Relaxed structures: P-62m Yb3Si5(10-10) on Fm-3m Li2S(111)

1 cell of Yb3Si5(10-10) on 2 of Li2S(111), with [0001] along [10-1]; the film is strained by +1.2% and −4.7% in the plane and +1.6% along its normal. The learned potential PET-MAD placed the film on the substrate, for up to three pairs of terminations. DFT then relaxed up to 6 Å on each side of the interface, with the rest of the substrate held and the rest of the film rigid, and the same atoms of each slab alone.

The interface (24 Li, 12 S, 10 Si and 6 Yb atoms), relaxed in r2SCAN+rVV10:
52
Lattice="4.0021 0 0 0 6.9318 0 0 0 44.8" pbc="T T F"
Li 0.004 0.002 7.207
Li 2.005 3.468 7.207
S 2.005 1.157 7.867
S 0.004 4.623 7.867
Li 0.004 2.313 8.712
Li 2.005 5.779 8.712
Li 2.002 1.155 10.324
Li 0.001 4.621 10.324
S 0.001 2.311 11.151
S 2.002 5.777 11.151
Li 0 0 11.952
Li 2.001 3.466 11.952
Li 0 2.311 13.585
Li 2.001 5.777 13.585
S 0 0 14.402
S 2.001 3.466 14.402
Li 2.001 1.155 15.219
Li 0 4.621 15.219
Li 0 0 16.853
Li 2.001 3.466 16.853
S 2.001 1.155 17.67
S 0 4.621 17.67
Li 0 2.311 18.487
Li 2.001 5.777 18.487
Li 2.001 1.155 20.121
Li 0 4.621 20.121
S 2.001 5.755 20.913
S 0 2.329 20.976
Li 0 0.004 21.703
Li 2.001 3.454 21.805
Li 2.001 5.81 23.332
Li 0 2.267 23.503
S 4.002 6.911 24.067
S 2.001 3.45 24.434
Li 0 4.744 24.917
Li 2.001 0.919 25.197
Yb 2.001 3.492 27.268
Si 0.001 1.235 27.375
Si 0.001 5.776 27.365
Yb 2.002 6.908 29.301
Si 0.001 4.593 29.358
Si 0 2.225 29.52
Si 0.001 5.89 31.313
Yb 2.002 3.5 31.364
Yb 2.002 0.079 33.234
Si 0.002 2.34 33.275
Si 0 4.656 33.306
Si 4 5.864 35.32
Si 0.001 1.271 35.357
Yb 2.003 3.55 35.48
Yb 2.003 0.023 37.301
Si 4 2.215 37.453

The strained slab of P-62m Yb3Si5(10-10) alone (10 Si and 6 Yb atoms), relaxed in r2SCAN+rVV10:
16
Lattice="4.0021 0 0 0 6.9318 0 0 0 24" pbc="T T F"
Si 0.002 1.184 7.041
Si 0.002 5.729 7.031
Yb 2.003 3.421 7.11
Yb 2.003 6.876 9.032
Si 0.003 4.574 9.062
Si 0.002 2.199 9.198
Si 0.002 5.84 11.039
Yb 2.003 3.454 11.083
Yb 2.003 0.016 12.96
Si 0.003 2.277 13.001
Si 0.001 4.593 13.032
Si 4.002 5.802 15.046
Si 0.003 1.209 15.083
Yb 2.005 3.488 15.206
Yb 2.005 6.892 17.027
Si 4.002 2.153 17.179

The interface (24 Li, 12 S, 10 Si and 6 Yb atoms), relaxed in r2SCAN+rVV10:
52
Lattice="4.0021 0 0 0 6.9318 0 0 0 44.8" pbc="T T F"
Li 0.004 0.002 7.246
Li 2.005 3.468 7.246
S 2.005 1.157 7.906
S 0.004 4.623 7.906
Li 0.004 2.313 8.751
Li 2.005 5.779 8.751
Li 2.002 1.155 10.363
Li 0.001 4.621 10.363
S 0.001 2.311 11.19
S 2.002 5.777 11.19
Li 0 0 11.99
Li 2.001 3.466 11.99
Li 0 2.311 13.624
Li 2.001 5.777 13.624
S 0 0 14.441
S 2.001 3.466 14.441
Li 2.001 1.155 15.258
Li 0 4.621 15.258
Li 0 0 16.892
Li 2.001 3.466 16.892
S 2.001 1.155 17.709
S 0 4.621 17.709
Li 0 2.311 18.526
Li 2.001 5.777 18.526
Li 2.001 1.155 20.16
Li 0 4.621 20.16
S 4.001 2.294 20.957
S 2 5.811 21.024
Li 2 3.493 21.735
Li 4 6.923 21.856
Li 3.999 2.372 23.367
Li 1.998 5.777 23.593
S 1.998 3.499 24.089
S 3.997 0.01 24.572
Li 1.995 1.36 24.992
Li 3.999 4.239 25.351
Yb 3.991 0.578 27.338
Si 1.99 2.742 27.313
Si 1.989 6.215 29.139
Si 1.989 1.659 29.337
Yb 3.99 3.902 29.256
Yb 3.989 0.427 31.179
Si 1.989 5.059 31.198
Si 1.989 2.694 31.429
Yb 3.99 3.964 33.167
Si 1.987 6.387 33.157
Yb 3.988 0.647 35.135
Si 1.985 2.889 35.218
Si 1.989 5.228 35.208
Si 1.98 6.418 37.236
Si 1.986 1.815 37.301
Yb 3.988 4.104 37.346

The strained slab of P-62m Yb3Si5(10-10) alone (10 Si and 6 Yb atoms), relaxed in r2SCAN+rVV10:
16
Lattice="4.0021 0 0 0 6.9318 0 0 0 24" pbc="T T F"
Si 1.984 2.683 7.098
Yb 3.985 0.578 7.239
Si 1.984 6.186 8.967
Si 1.984 1.639 9.136
Yb 3.985 3.877 9.053
Yb 3.984 0.386 11.006
Si 1.984 5.009 11.019
Si 1.984 2.653 11.233
Yb 3.985 3.898 12.995
Si 1.982 6.321 12.985
Yb 3.983 0.581 14.962
Si 1.98 2.823 15.046
Si 1.984 5.161 15.036
Si 1.981 1.749 17.128
Si 1.975 6.352 17.063
Yb 3.984 4.038 17.174
